Relaxed structures: Si0.625Ge0.375/Si0.125Ge0.875 on Si(001)

Each layer is strained to the substrate's lattice, and an alloy is one quasirandom cell.

A superlattice of the two layers (Ge57Si39), relaxed in r2SCAN:
96
Lattice="7.682 0 0 0 7.682 0 0 0 33.952" pbc="T T T"
Si 0.004 0.003 0.733
Ge 3.838 0.034 0.728
Si 0.038 3.838 0.703
Ge 3.799 3.807 0.682
Si 1.892 0.007 2.112
Si 5.79 0.026 2.1
Si 1.894 3.833 2.118
Ge 5.787 3.811 2.079
Si 1.901 1.914 3.484
Si 5.78 1.899 3.497
Si 1.909 5.767 3.461
Ge 5.77 5.782 3.496
Si 3.84 1.91 4.813
Si 3.803 5.768 4.832
Si 0.001 1.913 4.879
Si 0.037 5.766 4.876
Ge 3.834 0.002 6.241
Si 0.028 3.845 6.221
Ge 3.809 3.836 6.21
Si 0.006 7.675 6.248
Si 1.895 0.021 7.627
Si 1.894 3.819 7.625
Ge 5.786 3.875 7.621
Si 5.786 7.652 7.624
Si 1.903 1.918 8.987
Ge 5.779 1.896 9.015
Ge 1.931 5.763 9.011
Si 5.753 5.787 9.039
Ge 3.803 1.917 10.399
Si 3.858 5.77 10.406
Ge 0.04 1.916 10.46
Ge 7.664 5.769 10.465
Ge 3.815 3.868 11.829
Ge 3.833 7.659 11.845
Si 0.011 0.004 11.874
Si 0.027 3.84 11.852
Si 5.783 0.026 13.219
Ge 5.789 3.816 13.243
Si 1.896 3.853 13.249
Si 1.901 7.672 13.249
Si 1.915 1.918 14.594
Si 5.768 1.884 14.634
Si 1.906 5.766 14.62
Ge 5.777 5.802 14.641
Si 0.013 1.886 15.983
Si 3.83 1.909 15.955
Si 0.033 5.797 16.031
Si 3.81 5.773 15.98
Ge 3.837 3.836 17.349
Si 0.037 0.016 17.404
Ge 3.8 0.005 17.386
Ge 0.005 3.827 17.369
Si 1.901 0.014 18.815
Ge 5.78 0.008 18.791
Ge 1.927 3.829 18.822
Ge 5.755 3.834 18.813
Ge 1.916 5.791 20.23
Ge 5.766 5.766 20.248
Ge 1.946 1.892 20.266
Ge 5.734 1.916 20.273
Ge 0.001 1.918 21.699
Si 3.839 1.914 21.696
Ge 0.004 5.764 21.705
Ge 3.837 5.768 21.69
Ge 3.842 0.026 23.125
Ge 3.838 3.815 23.121
Ge 0 0.006 23.159
Ge 0.003 3.835 23.154
Ge 1.931 0.009 24.595
Ge 5.752 0.008 24.596
Ge 1.927 3.832 24.601
Ge 5.756 3.832 24.601
Ge 1.922 5.765 26.04
Ge 5.761 5.768 26.044
Ge 1.946 1.916 26.069
Ge 5.738 1.913 26.073
Ge 0.004 1.891 27.509
Si 3.839 1.915 27.492
Ge 0.003 5.793 27.509
Ge 3.84 5.764 27.493
Si 0.021 0.005 28.947
Ge 3.818 0.027 28.93
Ge 0 3.837 28.931
Ge 3.842 3.812 28.91
Si 1.897 0.007 30.334
Ge 5.786 0.009 30.353
Ge 1.924 3.834 30.373
Ge 5.758 3.831 30.377
Ge 1.933 1.879 31.793
Ge 5.747 1.914 31.84
Ge 1.913 5.803 31.772
Ge 5.769 5.766 31.808
Si 3.824 1.903 33.221
Ge 3.83 5.779 33.231
Ge 0.016 1.911 33.271
Ge 0.011 5.77 33.27
